Relaxed structures from a DFT study of gaseous F2; name: fluorine

They can include metastable forms and fragments. An ion may have rearranged or come apart. Learned potentials proposed many of the starting structures.

The neutral form of the molecule with SMILES FF (2 F atoms, singlet), relaxed in ωB97X-D3(BJ):
2
pbc="F F F"
F 0.69 0.014 0.01
F -0.69 -0.014 -0.01

The cation of the molecule with SMILES FF (2 F atoms, charge +1, doublet), relaxed in ωB97X-D3(BJ):
2
pbc="F F F"
F 0.638 0.018 -0.024
F -0.638 -0.018 0.024

The anion of the molecule with SMILES FF (2 F atoms, charge -1, doublet), relaxed in ωB97X-D3(BJ):
2
pbc="F F F"
F 0.978 0.029 0.003
F -0.978 -0.029 -0.003
